Relaxed structures from a DFT study of these cases:
- Sn on Ga's site with added H near the interface of amorphous HfO2 on amorphous InGa3Zn2O8
- Sn on Ga's site near the interface of amorphous HfO2 on amorphous InGa3Zn2O8

They can include metastable forms and reference structures, such as a clean host or a free molecule. Learned potentials proposed many of the starting structures, and made any amorphous part.

A periodic cell (Ga29HHf40In10O160SnZn20, charge +2), relaxed in r2SCAN:
261
Lattice="11 0 0 0 11 0 0 0 25.96" pbc="T T T"
O 6.302 8.395 0.003
Ga 0.841 4.927 0.187
O 0.586 1.426 0.459
Ga 1.801 9.386 0.556
O 4.344 10.963 0.653
O 4.509 5.756 0.755
O 0.532 8.077 0.828
Zn 4.81 1.868 0.939
O 3.431 8.472 0.923
O 10.249 5.87 0.971
In 9.672 2.459 1.057
O 7.684 9.971 1.346
O 1.811 5.607 1.668
O 7.19 5.864 1.718
Zn 7.276 0.857 1.755
Zn 7.092 7.969 1.779
In 9.771 9.839 1.856
O 1.002 10.385 1.939
Zn 5.706 4.575 2.035
O 3.176 1.985 2.093
Ga 4.519 9.781 2.107
Ga 1.394 1.327 2.168
O 6.194 2.623 2.156
Zn 2.664 3.86 2.299
Ga 0.451 6.829 2.3
In 3.447 6.814 2.441
O 9.058 7.809 2.352
O 9.339 0.888 2.474
O 0.78 3.152 2.546
O 8.866 3.689 2.548
Ga 8.899 5.562 2.547
O 5.266 8.093 2.836
O 5.772 0.066 3.007
O 1.655 7.885 3.227
O 4.129 4.771 3.289
O 3.335 10.205 3.465
Zn 7.498 2.9 3.647
O 10.575 5.796 3.586
Zn 4.083 1.068 3.66
Ga 1.496 9.714 3.715
Ga 0.312 4.157 4.041
O 1.138 0.756 4.054
O 10.251 9.67 4.062
O 8.129 6.039 4.292
In 10.034 0.835 4.501
In 9.022 7.935 4.493
Ga 6.703 10.624 4.505
O 3.593 6.894 4.691
Ga 5.471 7.817 4.699
O 7.078 8.863 4.748
O 7.963 0.969 4.955
O 10.28 2.969 5.036
O 1.779 4.648 5.109
Ga 3.602 5.017 5.073
O 3.631 2.096 5.173
O 6.585 3.572 5.158
Ga 7.247 5.195 5.627
O 1.63 9.379 5.59
O 5.829 6.345 5.753
Ga 2.715 7.974 5.899
O 5.778 0.233 5.986
In 1.912 1.233 5.956
Zn 5.033 2.857 6.197
O 4.502 8.655 6.28
O 9.752 7.819 6.44
O 10.766 0.357 6.549
Zn 10.927 9.339 6.514
Ga 7.383 1.09 6.769
Ga 10.399 3.256 6.838
O 3.932 4.489 6.882
Zn 1.661 5.075 7.1
Ga 4.652 10.313 7.095
O 1.139 2.686 7.265
O 10.734 4.976 7.325
O 8.08 5.168 7.303
O 2.035 7.065 7.334
O 2.981 0.068 7.376
Zn 5.431 7.196 7.422
Ga 9.527 6.365 7.527
O 9.036 2.25 7.606
O 6.265 2.3 7.608
O 8.206 10.693 7.757
Ga 9.837 0.505 8.207
O 7.036 7.664 8.359
O 0.236 9.8 8.586
O 5.652 10.366 8.633
In 7.654 3.576 8.697
Ga 4.194 4.556 8.845
Ga 2.068 10.248 8.776
O 4.41 6.537 8.941
Ga 7.284 9.398 8.851
Zn 1.835 2.399 8.965
Ga 2.595 7.169 9.119
Zn 5.455 1.358 9.225
O 3.808 2.709 9.196
O 9.97 6.931 9.241
O 3.331 8.994 9.223
O 2.31 5.211 9.338
O 5.991 4.582 9.632
Ga 10.527 8.643 9.902
O 1.991 0.619 9.975
O 9.809 0.938 10.027
O 7.109 1.99 10.11
O 8.746 9.341 10.142
In 6.242 6.656 10.162
O 1.231 7.78 10.375
O 8.826 4.142 10.499
O 0.939 2.916 10.638
Ga 4.503 9.686 10.61
Ga 9.491 5.875 10.697
O 6.145 8.791 10.744
O 4.827 0.471 10.886
Ga 8.228 0.858 11.032
Ga 1.68 4.564 10.989
Zn 0.435 0.558 11.066
In 3.377 1.863 11.226
O 8.044 6.823 11.261
Zn 7.154 3.448 11.537
O 3.382 3.981 11.585
O 0.066 5.336 11.596
Ga 7.814 8.799 11.729
O 0.03 9.686 11.753
In 10.178 3.107 12.019
O 5.047 6.568 11.982
O 3.327 9.227 12.04
H 3.399 6.772 12.242
Sn 1.451 8.327 12.338
O 7.668 10.648 12.301
O 8.308 2.072 12.502
Ga 4.579 4.898 12.555
O 2.543 6.572 12.729
O 0 1.305 12.821
O 2.929 0.993 13.031
O 6.099 4 12.958
O 1.282 3.732 13.298
O 10.831 7.424 13.277
Zn 6.041 7.425 13.404
Zn 10.353 10.484 13.448
O 7.74 8.202 13.465
O 9.678 4.267 13.732
Zn 3.482 10.204 13.695
Hf 0.275 5.499 13.782
Hf 7.424 0.822 14.132
Hf 1.577 1.967 14.11
O 2.088 8.611 14.311
O 4.302 5.269 14.412
Zn 9.092 7.491 14.614
O 5.751 2.029 14.765
O 8.954 10.703 14.776
Hf 3.265 7.006 14.896
O 5.013 8.028 14.889
O 0.58 10.844 15.023
Hf 5.724 4.015 15.085
O 8.508 2.183 15.329
O 1.67 5.73 15.273
O 6.136 10.631 15.28
O 3.053 2.482 15.512
O 7.317 5.099 15.508
O 10.097 5.989 15.509
O 3.349 10.566 15.566
O 0.433 2.231 15.77
Hf 9.113 4.134 15.769
Hf 9.98 0.892 16.127
Hf 4.601 1.016 16.153
O 7.996 7.915 16.197
Hf 1.51 9.517 16.236
Hf 6.238 8.93 16.478
O 2.708 7.703 16.707
O 10.986 8.107 16.699
O 10.948 4.174 17.013
Hf 0.687 6.199 17.038
O 5.42 3.997 17.054
Hf 1.849 3.033 17.162
O 5.479 7.226 17.493
O 10.288 10.419 17.499
O 5.955 1.248 17.635
O 8.444 4.342 17.667
Hf 6.852 5.69 17.823
Hf 9.176 8.546 17.781
O 3.508 1.931 17.911
O 9.514 1.861 17.89
O 7.578 9.811 17.883
O 2.247 10.149 17.929
O 2.177 4.898 17.984
O 5.03 9.742 17.997
Hf 3.7 8.165 18.502
O 1.049 1.844 18.563
O 8.233 6.915 18.703
Hf 5.293 2.892 18.826
Hf 10.062 3.697 18.888
O 10.756 5.834 18.877
O 1.674 7.61 19.058
Hf 6.433 0 19.252
Hf 10.09 0.467 19.275
Hf 2.686 0.566 19.358
O 6.083 4.835 19.428
O 10.141 8.499 19.578
O 3.857 6.509 19.674
O 6.939 2.151 19.807
Hf 1.784 5.701 19.923
O 4.643 0.996 20.019
O 3.285 9.495 20.145
O 8.382 10.855 20.144
O 8.846 4.572 20.222
O 0.794 10.841 20.189
O 0.719 3.975 20.316
O 4.193 3.498 20.439
O 9.88 2.14 20.465
Hf 9.469 6.543 20.453
Hf 0.97 8.835 20.573
O 6.157 9.808 20.968
O 2.355 1.684 21.161
Hf 4.743 5.375 21.192
Hf 7.635 3.31 21.299
O 0.407 6.832 21.288
O 8.073 7.733 21.336
Hf 0.558 2.385 21.567
O 2.663 5.647 21.743
Hf 8.114 9.677 21.836
Hf 4.384 9.101 21.899
Hf 4.214 2.066 22.015
O 6.639 4.942 21.988
O 5.303 7.228 22.036
O 10.283 9.536 21.959
O 2.292 8.483 22.187
O 9.137 5.726 22.444
O 4.213 0.021 22.542
O 6.235 2.192 22.502
O 4.233 4.019 22.906
Hf 7.245 6.712 22.947
O 8.719 2.862 22.951
Hf 1.632 6.802 23.092
O 0.501 3.549 23.175
O 0.417 1.004 23.268
O 7.223 8.737 23.515
O 8.665 10.816 23.515
Hf 10.659 10.21 23.771
Hf 9.641 4.444 23.902
O 0.325 8.255 23.988
O 4.268 8.967 24.044
O 3.167 1.784 24.065
Hf 7.115 2.216 24.396
O 3.105 6.378 24.418
O 0.307 5.845 24.527
O 5.794 5.978 24.483
Hf 3.917 10.911 24.571
O 6.064 0.349 24.67
Hf 1.264 2.224 24.711
O 8.502 6.54 24.715
Hf 4.141 4.503 24.794
O 1.899 10.38 24.989
O 8.048 3.921 25.109
Hf 7.485 9.998 25.173
O 5.441 3.035 25.401
Hf 10.177 7.41 25.409
Hf 4.638 7.485 25.36
O 9.588 9.449 25.527
O 10.672 3.549 25.554
O 2.337 3.861 25.579
Zn 7.206 5.495 25.813
O 8.183 1.271 25.901

A periodic cell (Ga29HHf40In10O160SnZn20, charge +2), relaxed in r2SCAN:
261
Lattice="11 0 0 0 11 0 0 0 25.96" pbc="T T T"
O 6.304 8.401 0.004
Ga 0.848 4.935 0.181
O 0.599 1.439 0.46
Ga 1.811 9.394 0.55
O 4.353 10.966 0.648
O 4.52 5.763 0.752
O 0.544 8.081 0.825
Zn 4.819 1.871 0.934
O 3.438 8.475 0.919
O 10.26 5.874 0.969
In 9.688 2.457 1.059
O 7.688 9.977 1.347
O 1.825 5.609 1.66
O 7.2 5.864 1.719
Zn 7.285 0.861 1.761
Zn 7.101 7.971 1.78
In 9.778 9.845 1.852
O 1.012 10.392 1.93
Zn 5.714 4.577 2.033
O 3.188 1.988 2.089
O 6.206 2.623 2.148
Ga 4.531 9.781 2.101
Ga 1.407 1.331 2.172
Zn 2.676 3.864 2.299
Ga 0.469 6.828 2.297
O 9.068 7.809 2.34
In 3.463 6.816 2.44
O 9.345 0.89 2.479
O 8.882 3.692 2.538
Ga 8.916 5.564 2.541
O 0.8 3.156 2.558
O 5.28 8.095 2.833
O 5.783 0.065 3.013
O 1.67 7.882 3.23
O 4.139 4.769 3.292
O 3.34 10.201 3.453
Zn 7.518 2.902 3.632
O 10.597 5.792 3.585
Zn 4.092 1.06 3.652
Ga 1.496 9.712 3.706
O 10.283 9.661 4.04
O 1.15 0.752 4.054
Ga 0.337 4.157 4.059
O 8.154 6.037 4.285
In 10.051 0.821 4.511
In 9.055 7.93 4.485
Ga 6.719 10.612 4.506
O 3.622 6.896 4.687
Ga 5.499 7.81 4.696
O 7.107 8.851 4.733
O 7.987 0.939 4.974
O 10.302 2.956 5.039
O 6.609 3.564 5.142
O 1.8 4.656 5.137
Ga 3.625 5.018 5.082
O 3.651 2.06 5.181
Ga 7.273 5.183 5.616
O 1.664 9.398 5.587
O 5.864 6.341 5.749
Ga 2.753 7.991 5.888
O 5.808 0.195 6.007
In 1.942 1.173 5.964
Zn 5.066 2.832 6.179
O 4.541 8.639 6.295
O 9.794 7.8 6.427
O 10.773 0.313 6.563
Zn 10.978 9.307 6.552
Ga 7.405 1.044 6.789
Ga 10.445 3.216 6.843
O 4.003 4.468 6.865
Zn 1.676 5.095 7.125
Ga 4.69 10.286 7.129
O 1.168 2.623 7.272
O 10.753 4.943 7.322
O 8.103 5.158 7.291
O 2.067 7.094 7.324
O 3.022 0.048 7.405
Zn 5.49 7.172 7.429
Ga 9.558 6.343 7.506
O 9.069 2.219 7.607
O 6.289 2.275 7.598
O 8.223 10.659 7.797
Ga 9.853 0.485 8.223
O 7.077 7.64 8.395
O 0.304 9.764 8.611
In 7.688 3.546 8.672
O 5.673 10.351 8.679
Ga 4.234 4.53 8.823
Ga 2.122 10.241 8.817
O 4.457 6.504 8.939
Ga 7.322 9.371 8.919
Zn 1.867 2.352 8.978
Ga 2.671 7.158 9.095
Zn 5.462 1.355 9.237
O 3.84 2.694 9.221
O 2.319 5.179 9.221
O 10.036 6.901 9.216
O 3.386 8.988 9.265
O 6.037 4.554 9.613
Ga 10.597 8.602 9.918
O 2.04 0.609 10.02
O 9.83 0.89 10.045
O 7.139 1.951 10.081
In 6.3 6.62 10.19
O 8.824 9.286 10.179
O 1.315 7.7 10.366
O 8.822 4.111 10.478
O 0.881 2.922 10.587
Ga 9.527 5.815 10.634
Ga 4.584 9.704 10.617
O 6.236 8.809 10.742
O 4.861 0.495 10.941
Ga 1.637 4.574 10.866
Zn 0.463 0.497 11.074
Ga 8.246 0.853 11.052
In 3.419 1.911 11.291
O 8.149 6.812 11.287
Zn 7.046 3.432 11.485
O 3.308 4.046 11.537
O 0.085 5.34 11.579
Ga 7.866 8.758 11.771
O 0.146 9.593 11.781
O 5.109 6.62 11.934
In 10.158 3.093 12.01
O 3.466 9.198 12.085
Sn 1.652 8.238 12.297
O 7.757 10.604 12.322
O 8.226 2.091 12.507
Ga 4.393 5.074 12.549
H 10.01 7.515 12.732
O 10.919 1.242 12.783
O 5.89 3.991 12.823
O 2.859 0.964 13.026
O 2.335 6.426 12.972
O 10.827 7.432 13.237
O 1.275 3.638 13.309
Zn 5.907 7.575 13.358
Zn 10.34 10.42 13.443
O 7.729 8.104 13.518
O 9.749 4.279 13.702
Zn 3.497 10.203 13.732
Hf 0.445 5.441 13.79
Hf 7.384 0.81 14.126
Hf 1.468 1.868 14.133
O 2.033 8.641 14.31
O 4.375 5.312 14.449
O 5.686 2.046 14.718
Zn 8.534 6.866 14.778
O 8.937 10.693 14.768
Hf 5.876 4.053 14.94
Hf 3.214 6.965 14.883
O 4.935 8.079 14.902
O 0.578 10.964 15.079
O 7.521 5.104 15.216
O 8.387 2.158 15.338
O 6.092 10.641 15.266
O 1.722 5.6 15.406
O 2.881 2.392 15.543
O 10.185 5.943 15.49
O 0.112 2.43 15.629
O 3.336 10.57 15.596
Hf 9.32 3.998 15.758
Hf 9.901 0.891 16.123
Hf 4.563 1.067 16.132
Hf 1.476 9.537 16.243
O 7.801 7.708 16.374
Hf 6.147 8.949 16.507
O 2.614 7.709 16.703
O 10.931 8.133 16.719
O 5.573 4.065 16.945
O 10.996 4.208 17.121
Hf 0.702 6.264 17.084
Hf 1.816 3.1 17.169
O 5.363 7.259 17.516
O 10.259 10.439 17.504
O 5.93 1.283 17.606
O 8.467 4.449 17.555
Hf 6.865 5.793 17.792
Hf 9.14 8.55 17.793
O 7.559 9.847 17.82
O 9.469 1.911 17.883
O 3.519 2.038 17.924
O 2.228 10.148 17.934
O 4.998 9.774 18.021
O 2.21 4.918 18.056
O 1.035 1.809 18.47
Hf 3.641 8.188 18.501
Hf 5.316 2.978 18.755
O 8.205 6.962 18.794
Hf 10.007 3.741 18.905
O 10.73 5.876 18.902
O 1.626 7.625 19.054
Hf 6.407 0.042 19.236
Hf 10.072 0.496 19.261
Hf 2.683 0.599 19.338
O 6.041 4.94 19.367
O 10.115 8.549 19.573
O 3.811 6.58 19.728
O 6.926 2.211 19.773
O 4.64 1.007 20.004
Hf 1.755 5.72 19.95
O 3.244 9.531 20.149
O 8.359 10.883 20.125
O 8.78 4.612 20.201
O 0.778 10.893 20.192
O 0.682 3.979 20.301
O 4.25 3.52 20.422
O 9.855 2.167 20.46
Hf 9.453 6.569 20.476
Hf 0.952 8.874 20.578
O 6.147 9.828 20.954
O 2.355 1.735 21.121
Hf 4.736 5.403 21.179
Hf 7.625 3.318 21.31
O 0.394 6.87 21.304
O 8.078 7.764 21.369
Hf 0.543 2.386 21.564
O 2.64 5.635 21.761
Hf 8.094 9.708 21.834
Hf 4.372 9.117 21.888
Hf 4.223 2.084 21.986
O 6.632 4.962 21.966
O 5.302 7.247 22.047
O 10.279 9.564 21.954
O 2.284 8.5 22.184
O 9.124 5.722 22.443
O 4.206 0.038 22.529
O 6.24 2.195 22.494
O 4.239 4.028 22.895
O 8.719 2.866 22.953
Hf 7.233 6.73 22.953
Hf 1.631 6.821 23.097
O 0.495 3.553 23.167
O 0.422 1.01 23.26
O 7.208 8.761 23.516
O 8.662 10.834 23.516
Hf 10.654 10.223 23.771
Hf 9.642 4.452 23.904
O 0.318 8.27 23.989
O 4.266 8.982 24.037
O 3.167 1.798 24.053
Hf 7.121 2.222 24.399
O 3.106 6.39 24.419
O 0.304 5.856 24.522
O 5.795 5.986 24.479
Hf 3.921 10.928 24.562
O 6.066 0.362 24.666
Hf 1.269 2.233 24.705
O 8.5 6.56 24.715
Hf 4.145 4.511 24.783
O 1.904 10.393 24.985
O 8.045 3.934 25.103
Hf 7.483 10.007 25.176
O 5.442 3.043 25.395
Hf 10.177 7.421 25.415
Hf 4.638 7.498 25.355
O 9.588 9.46 25.527
O 10.675 3.556 25.551
O 2.34 3.871 25.564
Zn 7.206 5.508 25.813
O 8.188 1.28 25.901

A periodic cell (Ga29HHf40In10O160SnZn20, charge +2), relaxed in HSE06:
261
Lattice="11 0 0 0 11 0 0 0 25.96" pbc="T T T"
O 6.352 8.37 0
Ga 0.877 4.928 0.169
O 0.602 1.427 0.467
Ga 1.824 9.371 0.566
O 4.395 10.948 0.645
O 4.527 5.757 0.752
O 0.607 8.019 0.793
Zn 4.819 1.864 0.949
O 10.277 5.872 0.947
O 3.462 8.469 0.915
In 9.684 2.438 1.048
O 7.711 9.954 1.348
O 1.837 5.582 1.66
O 7.22 5.848 1.718
Zn 7.295 0.837 1.774
Zn 7.116 7.954 1.795
In 9.766 9.835 1.893
O 0.983 10.363 1.931
Zn 5.716 4.576 2.049
O 3.178 1.958 2.088
O 6.22 2.616 2.147
Ga 4.54 9.773 2.107
Ga 1.391 1.317 2.185
Zn 2.67 3.836 2.338
Ga 0.477 6.801 2.289
In 3.458 6.802 2.434
O 9.089 7.784 2.369
O 9.343 0.891 2.502
O 8.914 3.687 2.529
O 0.815 3.129 2.602
Ga 8.929 5.559 2.558
O 5.27 8.082 2.83
O 5.785 0.049 3.03
O 1.671 7.873 3.206
O 4.127 4.76 3.303
O 3.327 10.189 3.433
Zn 7.538 2.918 3.619
O 10.612 5.76 3.571
Zn 4.071 1.039 3.66
Ga 1.487 9.706 3.7
O 1.138 0.732 4.068
Ga 0.311 4.124 4.086
O 10.235 9.652 4.051
O 8.179 6.009 4.313
In 10.04 0.797 4.544
In 9.029 7.917 4.512
Ga 6.707 10.608 4.535
O 3.605 6.879 4.675
Ga 5.486 7.812 4.69
O 7.092 8.844 4.709
O 7.987 0.9 5.021
O 10.313 2.919 5.088
O 6.627 3.567 5.124
Ga 3.606 5.012 5.095
O 3.652 2.047 5.189
O 1.783 4.639 5.161
Ga 7.257 5.182 5.638
O 1.601 9.372 5.554
O 5.869 6.363 5.736
Ga 2.72 7.998 5.835
O 5.799 0.161 6.039
In 1.92 1.23 5.969
Zn 5.094 2.83 6.159
O 4.5 8.632 6.263
O 9.739 7.775 6.456
O 10.717 0.298 6.597
Zn 10.933 9.292 6.563
Ga 7.41 1.01 6.826
O 4.101 4.48 6.833
Ga 10.429 3.169 6.907
Zn 1.526 5.184 7.068
Ga 4.626 10.268 7.117
O 1.149 2.594 7.328
O 10.635 4.934 7.31
O 8.009 5.155 7.347
O 1.999 7.152 7.271
O 2.954 0.021 7.362
Zn 5.4 7.147 7.415
O 6.292 2.252 7.595
Ga 9.46 6.341 7.567
O 9.047 2.197 7.684
O 8.18 10.645 7.88
Ga 9.829 0.445 8.294
O 6.995 7.636 8.371
O 0.179 9.749 8.632
In 7.63 3.531 8.723
O 5.604 10.303 8.675
Ga 4.151 4.538 8.788
Ga 2.013 10.248 8.785
Zn 1.903 2.284 9.049
O 2.186 5.197 9.008
O 4.361 6.509 8.973
Ga 2.571 7.191 9.045
Ga 7.26 9.339 8.958
Zn 5.418 1.314 9.175
O 3.849 2.709 9.236
O 3.292 8.999 9.196
O 9.891 6.898 9.292
O 5.956 4.563 9.604
O 1.972 0.582 9.983
Ga 10.501 8.613 9.991
O 9.75 0.839 10.141
O 7.047 1.948 10.116
In 6.248 6.596 10.117
O 8.693 9.231 10.272
O 0.596 2.987 10.414
O 1.247 7.692 10.354
Ga 4.495 9.728 10.539
O 8.668 4.123 10.568
Ga 1.396 4.613 10.595
Ga 9.382 5.837 10.743
O 6.095 8.731 10.747
O 4.823 0.49 10.889
Zn 0.489 0.562 11.124
Ga 8.126 0.805 11.057
O 3.082 4.241 11.247
O 7.931 6.738 11.34
In 3.89 2.241 11.427
O 0.019 5.405 11.54
Zn 6.88 3.402 11.572
O 0.128 9.623 11.746
In 10.076 3.02 11.929
Ga 7.683 8.701 11.858
O 3.422 9.122 12.009
O 5.199 6.509 12.11
H 4.738 7.367 12.128
Sn 1.549 8.209 12.308
O 7.594 10.595 12.343
O 8.149 2.072 12.517
Ga 3.967 5.115 12.537
O 5.223 3.559 12.582
O 2.981 1.136 12.903
O 0.034 1.332 12.88
O 2.443 6.45 12.876
O 1.397 3.734 13.344
O 10.899 7.45 13.328
Zn 10.381 10.433 13.418
Zn 3.403 10.326 13.53
O 9.738 4.249 13.568
O 7.789 8.059 13.573
Hf 0.392 5.483 13.708
Zn 6.512 6.648 13.909
Hf 7.429 0.791 14.121
Hf 1.699 2.009 14.111
O 2.185 8.679 14.265
O 4.212 5.281 14.363
Zn 9.349 7.648 14.663
O 6.971 4.871 14.771
O 8.934 10.695 14.772
O 5.757 1.837 14.872
Hf 3.262 7.029 14.858
O 5.169 7.738 14.936
O 0.416 10.656 15.05
Hf 5.145 3.713 15.155
O 6.179 10.453 15.236
O 8.593 2.181 15.273
O 1.686 5.76 15.301
Hf 8.762 4.222 15.392
O 10.086 5.87 15.408
O 3.13 10.848 15.387
O 3.199 2.867 15.47
O 0.702 1.993 15.871
Hf 10.011 0.895 16.101
Hf 1.542 9.495 16.195
Hf 4.777 0.552 16.31
O 8.081 7.766 16.262
Hf 6.295 8.746 16.389
O 2.748 7.767 16.676
O 10.942 8.076 16.668
Hf 0.578 6.096 16.946
O 0.019 4.072 16.983
O 5.497 4.047 17.072
Hf 1.918 3.031 17.192
O 8.383 4.516 17.349
O 4.85 9.801 17.487
O 10.149 10.438 17.545
O 6.092 1.225 17.717
O 5.529 7.259 17.651
Hf 9.164 8.558 17.844
O 3.574 1.864 17.875
O 9.553 1.894 17.88
O 2.231 10.184 17.899
O 2.169 4.925 17.968
Hf 6.847 5.715 18.015
O 7.465 9.695 17.972
Hf 3.693 8.18 18.475
O 1.103 1.833 18.644
Hf 5.329 2.848 18.838
Hf 10.063 3.718 18.776
O 10.746 5.856 18.833
O 8.204 6.951 18.823
O 1.717 7.678 19.112
Hf 10.213 0.547 19.268
Hf 6.618 0.084 19.362
Hf 2.74 0.551 19.359
O 6.064 4.789 19.513
O 10.14 8.456 19.618
O 3.846 6.476 19.655
O 7.008 2.175 19.864
Hf 1.797 5.743 19.875
O 4.729 1 20.013
O 8.748 4.573 20.014
O 3.54 9.528 20.054
O 0.869 10.799 20.186
O 8.517 10.874 20.175
O 0.689 4.019 20.26
O 4.208 3.463 20.436
Hf 9.487 6.482 20.446
O 9.915 2.193 20.473
Hf 0.907 8.817 20.615
O 6.278 9.833 21
O 2.396 1.678 21.162
Hf 4.715 5.349 21.2
Hf 7.708 3.365 21.349
O 0.406 6.813 21.31
O 8.19 7.705 21.424
Hf 0.616 2.451 21.536
O 2.653 5.618 21.719
Hf 4.462 9.103 21.875
Hf 8.207 9.658 21.878
Hf 4.255 2.058 22.023
O 6.613 4.933 22.013
O 5.349 7.221 22.006
O 10.353 9.539 21.998
O 2.365 8.464 22.103
O 9.094 5.513 22.335
O 4.258 0.011 22.538
O 6.271 2.216 22.509
O 4.229 4.007 22.908
Hf 7.254 6.681 22.935
O 8.73 2.829 23.006
Hf 1.688 6.805 23.075
O 0.525 3.547 23.176
O 0.454 1.012 23.265
O 7.273 8.721 23.528
O 8.735 10.785 23.548
Hf 10.735 10.221 23.813
Hf 9.658 4.431 23.931
O 0.396 8.256 23.987
O 4.301 8.954 24.032
O 3.194 1.756 24.071
Hf 7.131 2.207 24.412
O 3.158 6.377 24.395
O 0.348 5.838 24.499
O 5.834 5.979 24.494
O 8.598 6.456 24.628
Hf 3.955 10.893 24.568
O 6.104 0.331 24.656
Hf 1.292 2.221 24.709
Hf 4.17 4.504 24.796
O 1.922 10.371 25.001
O 8.08 3.892 25.152
Hf 7.528 9.987 25.18
O 5.452 3.029 25.401
Hf 10.233 7.402 25.394
Hf 4.674 7.486 25.369
O 9.638 9.421 25.547
O 10.709 3.541 25.564
O 2.365 3.862 25.553
Zn 7.264 5.498 25.809
O 8.202 1.249 25.913
